Relaxed structures from a DFT study of interstitial H in amorphous In-Ga-Zn oxide (In:Ga:Zn = 1:4:1)

They can include metastable forms and reference structures, such as a clean host or a free molecule. Learned potentials proposed many of the starting structures, and made any amorphous part.

A periodic cell (Ga48HIn12O102Zn12, charge +1), relaxed in r2SCAN:
175
Lattice="12.821 0 0 0 12.821 0 0 0 12.821" pbc="T T T"
O 8.307 12.662 0.006
O 6.048 4.946 0.145
O 10.868 1.591 0.179
O 11.839 11.353 0.228
Ga 4.463 1.311 0.331
O 0.29 7.794 0.486
O 10.437 8.936 0.485
In 3.642 11.206 0.452
Ga 12.675 1.583 0.638
O 6.295 1.857 0.566
O 8.78 3.759 0.621
O 1.46 4.892 0.593
O 10.646 6.217 0.845
In 4.529 6.312 0.751
O 2.806 7.435 0.773
Zn 7.65 7.351 0.877
Ga 6.921 3.566 0.958
O 7.627 9.312 1.144
O 3.605 2.886 1.194
O 1.69 10.389 1.21
Ga 7.42 0.546 1.407
Ga 11.566 7.73 1.517
O 3.747 0.147 1.634
O 0.648 0.203 1.576
Ga 9.309 9.722 1.706
Ga 9.523 5.088 1.757
Ga 1.507 8.617 1.763
Ga 0.067 11.212 1.817
Zn 10.02 2.286 1.875
O 5.903 7.472 1.857
O 12.802 2.939 1.982
O 4.493 10.169 2.123
Ga 0.584 4.701 2.212
Ga 6.095 9.286 2.243
O 12.432 9.251 2.414
O 8.27 6.235 2.462
Zn 2.287 0.812 2.581
O 8.365 1.611 2.559
O 9.402 11.312 2.625
O 6.523 12.371 2.652
O 6.621 3.805 2.771
O 4.254 5.495 2.831
O 12.5 6.254 2.766
O 10.373 3.972 2.895
Zn 3.529 3.624 3.014
O 11.053 1.142 3.074
Zn 6.273 5.7 3.055
O 10.001 8.559 3.103
O 1.841 8.052 3.535
Ga 12.54 2.053 3.582
O 1.731 4.334 3.579
O 12.066 11.414 3.626
Ga 7.791 11.496 3.647
Zn 5.2 0.566 3.754
O 6.975 9.829 3.825
Ga 3.803 10.422 3.845
Ga 7.562 2.635 3.869
O 3.686 1.86 3.988
Ga 11.338 9.632 3.95
Ga 10.534 12.544 4.027
O 2.012 10.928 4.143
O 1.147 1.037 4.168
In 3.391 6.838 4.184
In 8.741 7.194 4.276
Ga 12.188 6.71 4.498
O 4.377 8.726 4.473
Ga 10.341 4.185 4.746
O 6.603 6.639 4.705
O 10.457 6.101 4.788
O 4.57 11.809 4.788
O 6.539 1.54 4.894
O 8.874 12.325 4.909
O 12.052 3.131 5.009
O 8.6 3.567 5.046
Ga 0.697 12.216 5.033
O 12.191 8.429 5.104
In 1.289 9.311 5.246
Zn 1.124 4.306 5.396
H 9.575 10.85 5.424
In 6.24 8.753 5.542
Ga 2.877 1.516 5.629
O 10.394 10.32 5.583
O 11.645 0.214 5.662
O 2.684 5.792 5.867
O 8.3 8.401 5.863
O 0.066 5.978 6.139
O 5.119 4.311 6.343
Ga 6.193 5.801 6.332
O 0.255 10.876 6.282
O 1.9 0.112 6.405
Zn 5.764 2.455 6.411
O 2.309 3.119 6.436
Ga 11.531 1.964 6.53
Ga 4.887 11.989 6.591
O 10.483 4.266 6.672
O 2.434 8.358 6.692
In 8.295 0.421 6.831
O 4.386 1.048 6.762
O 9.752 1.867 6.894
O 6.699 11.994 6.901
Ga 8.755 3.518 7.05
O 7.801 5.324 6.974
O 5.351 7.297 7.01
O 5.123 9.958 6.961
Ga 11.376 11.52 7.035
Ga 3.478 4.496 7.172
In 9.777 8.883 7.209
Ga 11.338 5.734 7.264
Ga 1.536 6.805 7.263
O 7.295 2.36 7.646
Ga 4.074 8.508 7.556
O 12.665 2.579 7.796
O 9.685 11.955 7.794
O 10.057 6.913 7.915
Ga 1.307 12.404 8.057
O 11.3 9.937 8.191
Zn 1.749 2.555 8.333
O 12.318 12.658 8.26
O 2.544 5.679 8.368
O 0.38 7.795 8.421
Ga 8.585 5.888 8.534
O 8.287 9.637 8.467
In 6.394 10.762 8.627
O 3.691 3.3 8.723
O 4.472 11.849 8.673
Zn 4.298 1.044 8.78
O 12.186 5.262 8.793
O 1.536 10.737 8.832
Ga 0.117 9.537 8.918
O 8.805 4.106 8.998
O 2.26 0.788 9.195
O 3.786 8.769 9.328
Ga 12.14 3.551 9.386
Ga 7.281 2.973 9.477
Ga 9.245 11.252 9.501
O 7.631 6.879 9.731
O 7.584 12.074 9.715
Ga 11.546 0.508 9.784
O 5.69 1.807 9.907
Zn 12.421 6.782 9.947
O 11.036 2.231 9.974
O 1.097 3.49 9.982
Ga 2.113 5.022 10.043
In 3.242 10.796 10.038
Ga 8.026 8.649 10.059
O 6.16 4.372 10.198
O 6.377 9.421 10.301
Ga 4.558 3.315 10.403
O 10.365 12.23 10.609
Ga 4.864 8.544 10.845
O 9.333 9.754 10.79
O 12.547 9.868 10.797
O 8.086 2.111 10.902
O 1.282 6.431 10.864
O 10.957 7.476 10.932
O 0.1 0.264 10.989
Ga 1.891 0.98 11.079
O 10.838 4.625 11.235
In 6.865 0.4 11.268
Ga 6.695 5.804 11.269
O 3.388 4.567 11.358
O 3.543 1.97 11.536
Ga 10.933 9.22 11.545
In 9.823 2.906 11.575
O 2.199 11.919 11.633
O 5.304 7.007 11.654
Ga 0.331 11.396 11.715
O 3.893 9.798 11.751
Ga 10.114 6.143 11.87
O 8.276 6.413 12.162
O 5.117 12.563 12.237
O 1.175 2.175 12.364
Ga 2.5 3.447 12.649
Ga 1.46 6.581 12.637
Zn 10.213 12.494 12.554

A periodic cell (Ga48HIn12O102Zn12, charge +1), relaxed in HSE06:
175
Lattice="12.821 0 0 0 12.821 0 0 0 12.821" pbc="T T T"
O 8.305 12.682 0.016
O 10.869 1.606 0.178
O 6.036 4.97 0.169
O 11.856 11.372 0.226
Ga 4.464 1.303 0.324
In 3.644 11.201 0.445
O 0.299 7.775 0.496
O 10.449 8.962 0.479
Ga 12.676 1.592 0.636
O 6.284 1.877 0.581
O 8.763 3.776 0.626
O 1.463 4.88 0.6
In 4.539 6.346 0.766
O 2.805 7.427 0.767
O 10.614 6.248 0.864
Zn 7.652 7.359 0.894
Ga 6.911 3.583 0.97
O 3.589 2.872 1.195
O 7.639 9.32 1.159
O 1.697 10.387 1.223
Ga 7.409 0.567 1.408
Ga 11.566 7.742 1.507
O 3.724 0.137 1.597
O 0.644 0.219 1.582
Ga 9.321 9.724 1.711
Ga 9.511 5.093 1.763
Ga 1.503 8.616 1.764
Ga 0.079 11.224 1.808
Zn 10.021 2.291 1.883
O 5.902 7.494 1.865
O 12.783 2.938 1.985
O 4.504 10.184 2.126
Ga 0.584 4.691 2.216
Ga 6.104 9.304 2.245
O 12.434 9.244 2.404
O 8.268 6.244 2.477
Zn 2.293 0.822 2.578
O 8.354 1.635 2.554
O 9.407 11.307 2.635
O 6.537 12.389 2.662
O 6.616 3.82 2.781
O 4.248 5.519 2.842
O 12.509 6.239 2.775
O 10.359 3.979 2.897
Zn 3.529 3.63 3.005
O 11.043 1.132 3.079
Zn 6.269 5.714 3.067
O 10.008 8.563 3.103
O 1.857 8.062 3.532
Ga 12.534 2.038 3.578
O 1.725 4.303 3.576
O 12.073 11.405 3.615
Ga 7.798 11.499 3.643
Zn 5.214 0.569 3.786
O 6.964 9.847 3.831
Ga 3.816 10.423 3.849
Ga 7.561 2.65 3.87
Ga 11.351 9.628 3.943
O 3.674 1.844 3.987
Ga 10.541 12.528 4.026
O 1.136 1.026 4.168
In 3.392 6.853 4.192
O 2.031 10.922 4.164
In 8.753 7.196 4.277
Ga 12.184 6.706 4.497
O 4.383 8.727 4.482
Ga 10.337 4.182 4.746
O 6.618 6.643 4.717
O 10.457 6.101 4.786
O 4.579 11.805 4.801
O 6.535 1.566 4.894
O 8.879 12.313 4.913
O 12.034 3.115 5
Ga 0.707 12.212 5.034
O 8.602 3.565 5.051
O 12.213 8.428 5.083
In 1.298 9.31 5.244
Zn 1.14 4.314 5.394
H 9.587 10.847 5.415
In 6.248 8.749 5.537
Ga 2.881 1.512 5.633
O 10.399 10.315 5.575
O 11.64 0.2 5.659
O 8.306 8.413 5.843
O 2.682 5.802 5.861
O 0.061 5.98 6.142
Ga 6.194 5.808 6.338
O 0.261 10.873 6.271
O 1.892 0.12 6.411
Zn 5.771 2.46 6.429
O 2.319 3.12 6.435
O 5.118 4.322 6.357
Ga 11.527 1.952 6.509
Ga 4.901 11.99 6.598
O 10.478 4.268 6.666
O 2.433 8.362 6.694
In 8.316 0.413 6.831
O 4.386 1.044 6.766
O 9.752 1.864 6.889
O 6.702 12.024 6.935
O 7.791 5.318 6.984
O 5.351 7.306 7.002
O 5.149 9.959 6.959
Ga 11.38 11.508 7.029
Ga 8.756 3.516 7.052
Ga 3.478 4.499 7.173
In 9.762 8.889 7.204
Ga 11.329 5.734 7.259
Ga 1.536 6.81 7.265
Ga 4.082 8.52 7.545
O 7.306 2.357 7.654
O 12.666 2.553 7.774
O 9.688 11.945 7.8
O 10.045 6.917 7.889
Ga 1.299 12.4 8.057
O 11.307 9.918 8.162
Zn 1.762 2.544 8.326
O 12.312 12.645 8.26
O 2.532 5.671 8.36
O 0.387 7.785 8.439
Ga 8.587 5.886 8.531
O 8.276 9.636 8.452
In 6.396 10.768 8.633
O 3.695 3.308 8.723
O 4.468 11.83 8.674
Zn 4.303 1.024 8.789
O 12.14 5.247 8.799
O 1.526 10.733 8.832
Ga 0.11 9.527 8.914
O 8.801 4.107 8.992
O 2.259 0.778 9.193
Ga 12.151 3.525 9.342
O 3.791 8.774 9.318
Ga 7.285 2.973 9.483
Ga 9.242 11.255 9.506
O 7.645 6.875 9.732
O 7.58 12.053 9.739
Ga 11.544 0.508 9.778
O 5.692 1.806 9.909
O 11.046 2.233 9.977
O 1.094 3.488 9.951
Ga 2.116 5.009 10.036
Zn 12.421 6.755 9.959
Ga 8.018 8.647 10.036
In 3.229 10.784 10.026
O 6.167 4.361 10.228
O 6.374 9.412 10.282
Ga 4.559 3.305 10.399
O 10.364 12.234 10.606
Ga 4.864 8.548 10.837
O 9.338 9.739 10.758
O 12.53 9.868 10.787
O 8.096 2.105 10.898
O 1.281 6.402 10.874
O 10.956 7.462 10.945
O 0.104 0.258 10.969
Ga 1.893 0.967 11.078
In 6.878 0.399 11.272
O 3.38 4.539 11.347
O 10.801 4.631 11.276
Ga 6.683 5.808 11.283
O 3.542 1.952 11.535
Ga 10.923 9.207 11.531
In 9.823 2.907 11.573
O 2.19 11.903 11.618
O 5.292 7.013 11.65
O 3.905 9.815 11.736
Ga 0.32 11.396 11.696
Ga 10.09 6.151 11.888
O 8.257 6.43 12.166
O 5.145 12.568 12.245
O 1.17 2.172 12.35
Zn 10.214 12.514 12.549
Ga 2.498 3.435 12.646
Ga 1.463 6.564 12.643

A periodic cell (Ga48HIn12O102Zn12, charge -1), relaxed in r2SCAN:
175
Lattice="12.821 0 0 0 12.821 0 0 0 12.821" pbc="T T T"
H 9.275 11.121 0.028
O 6.018 4.966 0.126
O 10.908 1.562 0.26
O 11.966 11.414 0.314
Ga 4.437 1.303 0.351
O 10.437 8.843 0.456
In 3.679 11.204 0.502
O 6.185 1.948 0.637
O 8.756 3.777 0.577
O 1.397 4.878 0.622
O 0.226 7.768 0.601
Ga 12.715 1.57 0.699
In 4.542 6.397 0.723
O 10.686 6.129 0.819
O 2.774 7.442 0.795
Zn 7.792 7.39 0.888
Ga 6.916 3.621 0.981
O 7.682 9.318 1.163
Ga 9.338 10.129 1.215
O 1.758 10.393 1.247
O 3.376 2.76 1.29
Ga 7.379 0.64 1.391
O 0.795 0.262 1.626
Ga 11.456 7.72 1.638
O 3.891 0.133 1.749
Ga 9.551 5.031 1.742
O 5.966 7.491 1.824
Ga 1.434 8.645 1.815
Ga 0.166 11.269 1.91
Zn 10.077 2.182 1.98
O 0.006 2.904 2.071
O 4.544 10.149 2.136
Ga 6.169 9.307 2.242
Ga 0.575 4.683 2.276
O 8.294 6.186 2.438
O 12.436 9.376 2.441
Zn 2.397 1.055 2.537
O 8.317 1.743 2.501
O 6.7 12.279 2.592
O 6.592 3.871 2.789
O 4.253 5.539 2.796
O 12.474 6.203 2.821
O 10.375 3.924 2.909
O 9.629 10.943 2.874
Zn 3.57 3.687 3.048
Zn 6.273 5.771 3.021
O 11.06 1.03 3.177
O 10.291 8.184 3.154
Zn 5.218 0.508 3.633
O 1.781 4.417 3.618
O 1.799 8.047 3.563
Ga 12.542 1.962 3.654
Ga 7.947 11.42 3.688
O 12.281 11.513 3.72
Ga 7.539 2.673 3.868
Ga 11.218 9.682 3.921
O 6.96 9.852 3.855
Ga 3.856 10.389 3.865
O 3.726 1.931 3.996
O 1.239 1.085 4.222
In 3.345 6.829 4.177
O 2.091 10.895 4.188
In 8.797 7.126 4.254
Ga 10.62 12.43 4.276
Ga 12.119 6.779 4.503
O 4.391 8.687 4.48
O 6.607 6.644 4.698
O 6.454 1.575 4.802
Ga 10.374 4.135 4.765
O 4.623 11.817 4.755
O 8.824 12.591 4.798
O 10.469 6.023 4.902
O 12.077 3.122 5.037
Ga 0.813 12.21 5.024
O 8.622 3.534 5.057
O 12.168 8.472 5.153
In 1.241 9.328 5.261
Zn 1.101 4.341 5.412
In 6.272 8.745 5.533
O 10.512 10.532 5.497
Ga 2.862 1.571 5.609
O 11.715 0.293 5.755
O 8.342 8.407 5.772
O 2.704 5.815 5.902
O 0.076 6.007 6.15
Ga 6.174 5.817 6.323
O 1.992 0.118 6.417
Zn 5.759 2.468 6.356
O 5.098 4.331 6.386
O 0.394 10.944 6.396
O 2.271 3.143 6.471
Ga 11.527 2.021 6.619
Ga 4.899 12.044 6.557
O 10.509 4.222 6.708
O 2.449 8.383 6.686
In 8.348 0.404 6.787
O 4.389 1.091 6.753
O 7.811 5.36 6.905
O 5.144 9.997 6.931
O 6.699 12.066 6.915
O 9.744 1.877 6.973
O 5.387 7.332 7.033
In 9.824 9.05 7.022
Ga 11.406 11.526 6.993
Ga 8.755 3.533 7.052
Ga 3.449 4.506 7.209
Ga 11.31 5.764 7.226
Ga 1.545 6.832 7.256
Ga 4.089 8.553 7.533
O 7.264 2.418 7.615
O 10.052 7.009 7.81
O 9.712 11.973 7.806
O 12.607 2.625 7.922
Ga 1.31 12.363 8.017
O 11.322 9.962 8.188
O 12.336 12.652 8.273
Zn 1.666 2.589 8.4
O 2.531 5.715 8.401
Ga 8.61 5.967 8.445
O 0.431 7.838 8.436
O 8.29 9.659 8.364
In 6.417 10.803 8.604
O 4.492 11.882 8.679
Zn 4.25 1.082 8.753
O 3.619 3.332 8.771
O 12.105 5.303 8.797
Ga 0.127 9.572 8.93
O 1.555 10.758 8.917
O 8.786 4.188 8.956
O 2.243 0.799 9.199
O 3.822 8.818 9.314
Ga 7.244 3.077 9.415
Ga 12.029 3.64 9.548
Ga 9.282 11.257 9.492
O 7.642 6.885 9.69
Ga 11.576 0.499 9.786
O 7.608 12.06 9.754
O 5.64 1.852 9.882
Zn 12.468 6.813 9.91
Ga 8.062 8.65 9.936
O 11.015 2.191 10.048
O 1.033 3.578 10.042
Ga 2.1 5.064 10.082
In 3.287 10.842 10.066
O 6.106 4.432 10.167
O 6.428 9.434 10.257
Ga 4.529 3.34 10.427
O 10.39 12.224 10.617
O 9.399 9.691 10.683
O 8.021 2.226 10.829
Ga 4.914 8.581 10.815
O 12.558 9.838 10.83
O 1.283 6.475 10.92
O 10.971 7.391 10.909
O 0.126 0.21 10.984
Ga 1.879 0.963 11.084
In 6.843 0.493 11.208
O 10.848 4.51 11.212
Ga 6.712 5.825 11.263
O 3.364 4.572 11.411
Ga 10.951 9.124 11.526
O 3.518 1.984 11.579
O 5.318 7.035 11.62
In 9.777 2.796 11.655
O 2.24 11.927 11.683
O 3.97 9.829 11.76
Ga 0.368 11.365 11.758
Ga 10.149 6.056 11.855
O 8.307 6.397 12.14
O 5.13 12.592 12.236
O 1.11 2.187 12.323
Zn 10.245 12.495 12.553
O 8.332 0.309 12.735
Ga 2.429 3.444 12.665
Ga 1.399 6.586 12.708

A periodic cell (Ga48HIn12O102Zn12, charge -1), relaxed in HSE06:
175
Lattice="12.821 0 0 0 12.821 0 0 0 12.821" pbc="T T T"
O 10.891 1.577 0.246
O 6.009 4.992 0.157
Ga 4.433 1.294 0.34
O 11.971 11.415 0.296
O 10.445 8.864 0.458
In 3.671 11.201 0.488
O 8.737 3.794 0.585
O 1.405 4.866 0.629
O 0.238 7.747 0.614
Ga 12.7 1.578 0.684
O 6.168 1.966 0.658
In 4.553 6.425 0.745
O 10.661 6.157 0.845
O 2.78 7.432 0.777
Zn 7.794 7.408 0.908
Ga 6.904 3.634 0.996
O 7.686 9.338 1.174
Ga 9.338 10.155 1.201
O 1.764 10.39 1.246
O 3.376 2.76 1.285
Ga 7.355 0.66 1.405
O 0.763 0.27 1.62
Ga 11.461 7.737 1.637
O 3.84 0.121 1.692
Ga 9.534 5.04 1.75
O 5.965 7.513 1.838
Ga 1.442 8.642 1.809
Ga 0.168 11.268 1.886
Zn 10.067 2.187 1.983
O 12.787 2.904 2.059
O 4.551 10.166 2.135
Ga 6.173 9.327 2.244
Ga 0.572 4.667 2.274
O 12.452 9.371 2.426
Zn 2.385 1.042 2.528
O 8.302 1.759 2.507
O 8.3 6.21 2.46
O 6.677 12.32 2.624
O 6.599 3.89 2.803
O 4.248 5.561 2.818
O 12.493 6.187 2.834
O 9.599 10.994 2.843
O 10.349 3.932 2.916
Zn 3.563 3.687 3.038
Zn 6.276 5.788 3.038
O 11.048 1.017 3.168
O 10.323 8.195 3.175
Ga 12.528 1.95 3.638
O 1.764 4.355 3.612
O 1.838 8.064 3.552
Zn 5.238 0.53 3.699
Ga 7.933 11.433 3.677
O 12.28 11.495 3.702
Ga 7.543 2.694 3.878
Ga 11.281 9.665 3.938
O 6.946 9.87 3.86
Ga 3.873 10.405 3.863
O 3.72 1.91 3.996
O 1.222 1.077 4.207
In 3.366 6.855 4.192
O 2.109 10.902 4.197
Ga 10.609 12.404 4.243
In 8.821 7.142 4.259
Ga 12.128 6.771 4.504
O 4.399 8.704 4.496
O 6.623 6.652 4.716
O 6.466 1.611 4.832
Ga 10.368 4.135 4.77
O 4.628 11.818 4.78
O 8.825 12.564 4.811
O 10.477 6.027 4.908
O 12.051 3.099 5.026
Ga 0.806 12.21 5.013
O 8.625 3.537 5.073
O 12.236 8.462 5.136
In 1.285 9.334 5.26
Zn 1.113 4.344 5.41
In 6.281 8.745 5.532
O 10.527 10.502 5.486
Ga 2.868 1.565 5.611
O 11.701 0.268 5.736
O 8.347 8.421 5.757
O 2.701 5.824 5.889
O 0.075 6.001 6.157
Ga 6.183 5.823 6.332
O 1.969 0.137 6.414
Zn 5.767 2.474 6.399
O 5.101 4.345 6.397
O 0.405 10.944 6.378
O 2.286 3.145 6.465
Ga 11.521 1.994 6.589
Ga 4.912 12.043 6.576
O 10.504 4.224 6.709
O 2.456 8.382 6.697
In 8.366 0.389 6.78
O 4.386 1.085 6.763
O 7.803 5.352 6.933
O 5.17 9.995 6.939
O 9.746 1.867 6.975
O 5.388 7.338 7.026
In 9.802 9.058 7.029
Ga 11.409 11.509 6.975
O 6.7 12.095 6.957
Ga 8.758 3.528 7.066
Ga 3.452 4.512 7.205
Ga 11.3 5.765 7.219
Ga 1.542 6.833 7.259
Ga 4.103 8.559 7.533
O 7.276 2.421 7.642
O 10.042 7.009 7.797
O 9.708 11.942 7.795
O 12.614 2.596 7.885
Ga 1.296 12.359 8.007
O 11.335 9.943 8.152
O 12.324 12.643 8.263
Zn 1.685 2.572 8.377
O 2.524 5.706 8.391
O 8.272 9.651 8.355
Ga 8.615 5.96 8.458
O 0.437 7.823 8.455
In 6.419 10.804 8.614
O 4.487 11.862 8.682
Zn 4.258 1.062 8.768
O 3.632 3.341 8.768
O 12.073 5.291 8.796
Ga 0.121 9.559 8.924
O 1.546 10.752 8.902
O 8.79 4.185 8.965
O 2.24 0.789 9.192
O 3.828 8.818 9.311
Ga 7.258 3.07 9.438
Ga 12.054 3.607 9.476
Ga 9.28 11.264 9.494
O 7.66 6.883 9.703
Ga 11.574 0.509 9.773
O 7.605 12.04 9.776
O 5.646 1.848 9.896
Zn 12.46 6.784 9.925
Ga 8.057 8.65 9.926
O 11.029 2.206 10.043
O 1.038 3.565 9.999
Ga 2.106 5.045 10.071
In 3.269 10.828 10.05
O 6.123 4.416 10.211
O 6.425 9.426 10.248
Ga 4.534 3.332 10.424
O 10.382 12.245 10.603
O 9.41 9.685 10.651
O 8.045 2.201 10.837
Ga 4.913 8.585 10.815
O 12.545 9.843 10.815
O 1.277 6.436 10.926
O 10.973 7.393 10.928
O 0.123 0.214 10.963
Ga 1.878 0.956 11.077
In 6.854 0.481 11.218
O 10.818 4.536 11.244
Ga 6.704 5.831 11.287
O 3.356 4.545 11.396
Ga 10.945 9.127 11.523
O 3.512 1.968 11.575
In 9.785 2.829 11.644
O 5.312 7.044 11.628
O 3.974 9.847 11.743
Ga 0.353 11.371 11.732
O 2.225 11.914 11.657
Ga 10.132 6.075 11.88
O 8.292 6.417 12.155
O 5.149 12.597 12.236
O 1.107 2.182 12.314
Zn 10.226 12.512 12.542
Ga 2.43 3.432 12.663
Ga 1.403 6.567 12.71
O 8.296 0.267 12.764
H 9.284 11.091 12.784

A periodic cell (Ga48HIn12O102Zn12, charge +1), relaxed in r2SCAN:
175
Lattice="12.821 0 0 0 12.821 0 0 0 12.821" pbc="T T T"
O 6.043 4.961 0.138
O 10.883 1.602 0.204
Ga 4.457 1.315 0.321
O 11.837 11.367 0.269
O 6.275 1.881 0.542
O 0.269 7.803 0.511
O 10.416 8.938 0.506
In 3.637 11.217 0.462
O 8.771 3.764 0.574
O 1.428 4.886 0.593
Ga 12.689 1.594 0.657
In 4.545 6.355 0.738
O 10.643 6.213 0.829
O 2.788 7.428 0.82
Zn 7.674 7.384 0.857
Ga 6.921 3.58 0.956
O 3.554 2.865 1.205
O 7.656 9.343 1.162
O 1.667 10.392 1.234
Ga 7.392 0.551 1.373
Ga 11.542 7.728 1.543
O 0.67 0.214 1.582
O 3.777 0.156 1.66
Ga 9.535 5.053 1.719
Ga 1.457 8.628 1.794
Ga 9.331 9.732 1.767
Zn 10.028 2.232 1.907
O 5.928 7.508 1.852
Ga 0.054 11.23 1.867
O 0.041 2.914 2.046
O 4.498 10.176 2.113
Ga 0.584 4.697 2.23
Ga 6.119 9.335 2.227
O 8.275 6.207 2.412
O 8.318 1.658 2.493
O 12.375 9.247 2.464
Zn 2.292 0.882 2.561
O 6.517 12.358 2.612
O 9.407 11.302 2.71
O 6.634 3.848 2.765
O 4.287 5.502 2.81
O 12.457 6.231 2.76
O 10.375 3.946 2.879
Zn 3.543 3.646 3.007
Zn 6.279 5.742 3.036
O 11.026 1.071 3.105
O 9.978 8.539 3.158
Ga 12.504 1.976 3.607
O 1.786 4.515 3.601
O 1.743 8.013 3.556
Zn 5.14 0.559 3.667
O 12.117 11.426 3.668
Ga 7.781 11.583 3.696
Ga 7.544 2.632 3.85
Ga 3.783 10.416 3.825
O 6.949 9.887 3.853
O 3.638 1.887 3.964
In 3.256 6.742 4.125
Ga 11.321 9.641 4.064
O 2.006 10.898 4.14
Ga 10.506 12.472 4.123
O 1.153 1.027 4.183
In 8.777 7.088 4.233
O 4.281 8.678 4.416
Ga 12.226 6.705 4.497
Ga 10.361 4.146 4.736
O 6.685 6.684 4.71
O 6.424 1.587 4.802
O 10.484 6.072 4.789
O 4.561 11.807 4.758
O 8.79 12.576 4.863
O 12.066 3.112 5.011
O 8.621 3.516 5.039
Ga 0.713 12.198 5.028
O 12.209 8.391 5.165
H 8.629 9.416 5.242
In 1.292 9.306 5.282
Zn 1.1 4.271 5.402
In 6.111 8.741 5.453
Ga 2.865 1.519 5.619
O 10.419 10.36 5.585
O 11.657 0.225 5.678
O 8.363 8.598 5.706
O 2.695 5.802 5.909
O 0.081 5.954 6.145
Ga 6.194 5.808 6.33
O 0.309 10.89 6.331
O 1.923 0.104 6.403
Zn 5.762 2.456 6.377
O 2.31 3.121 6.435
O 5.122 4.33 6.353
Ga 11.547 1.946 6.574
Ga 4.889 12.009 6.561
O 4.385 1.057 6.746
O 10.485 4.266 6.659
O 2.436 8.364 6.727
In 8.331 0.403 6.855
O 7.839 5.377 6.902
O 5.108 9.964 6.92
O 6.702 12 6.868
O 9.777 1.866 6.974
Ga 8.772 3.506 7.04
O 5.384 7.33 6.988
Ga 11.358 11.509 6.982
Ga 3.473 4.497 7.183
Ga 11.337 5.739 7.242
In 9.922 8.966 7.202
Ga 1.542 6.804 7.28
O 7.289 2.368 7.615
Ga 4.077 8.518 7.566
O 12.674 2.64 7.801
O 10.041 6.955 7.811
O 9.699 11.956 7.828
Ga 1.291 12.388 8.038
O 12.309 12.699 8.227
O 11.35 10.006 8.279
Zn 1.742 2.561 8.354
O 2.556 5.692 8.394
O 0.382 7.808 8.433
O 8.309 9.585 8.394
Ga 8.596 5.907 8.49
In 6.426 10.754 8.576
O 3.685 3.297 8.723
O 4.502 11.851 8.662
Zn 4.29 1.046 8.761
O 12.129 5.292 8.806
O 1.554 10.758 8.881
O 8.788 4.126 8.957
Ga 0.155 9.548 8.971
O 2.256 0.783 9.193
O 3.8 8.787 9.332
Ga 12.126 3.58 9.412
Ga 7.273 2.978 9.453
Ga 9.273 11.262 9.521
O 7.643 6.868 9.704
O 7.594 12.056 9.7
Ga 11.56 0.497 9.781
O 5.685 1.809 9.892
O 11.061 2.224 9.995
O 1.088 3.528 9.992
Zn 12.429 6.799 9.958
Ga 8.05 8.638 10.002
Ga 2.115 5.047 10.066
In 3.278 10.833 10.05
O 6.156 4.374 10.191
O 6.403 9.418 10.252
Ga 4.555 3.314 10.403
O 10.375 12.242 10.635
Ga 4.893 8.567 10.834
O 9.344 9.746 10.758
O 8.094 2.104 10.859
O 1.284 6.456 10.889
O 10.948 7.479 10.93
O 12.566 9.853 10.854
O 0.111 0.236 10.989
Ga 1.885 0.973 11.077
In 6.864 0.4 11.239
O 10.826 4.613 11.22
Ga 6.699 5.804 11.263
O 3.392 4.572 11.369
O 3.535 1.975 11.535
In 9.822 2.884 11.581
O 5.318 7.026 11.642
Ga 10.928 9.217 11.565
O 2.213 11.924 11.665
O 3.93 9.816 11.756
Ga 0.341 11.389 11.762
Ga 10.11 6.136 11.855
O 8.275 6.434 12.142
O 5.119 12.569 12.229
O 1.159 2.181 12.35
Ga 2.483 3.452 12.643
Zn 10.223 12.502 12.575
Ga 1.444 6.589 12.668
O 8.31 12.681 12.807
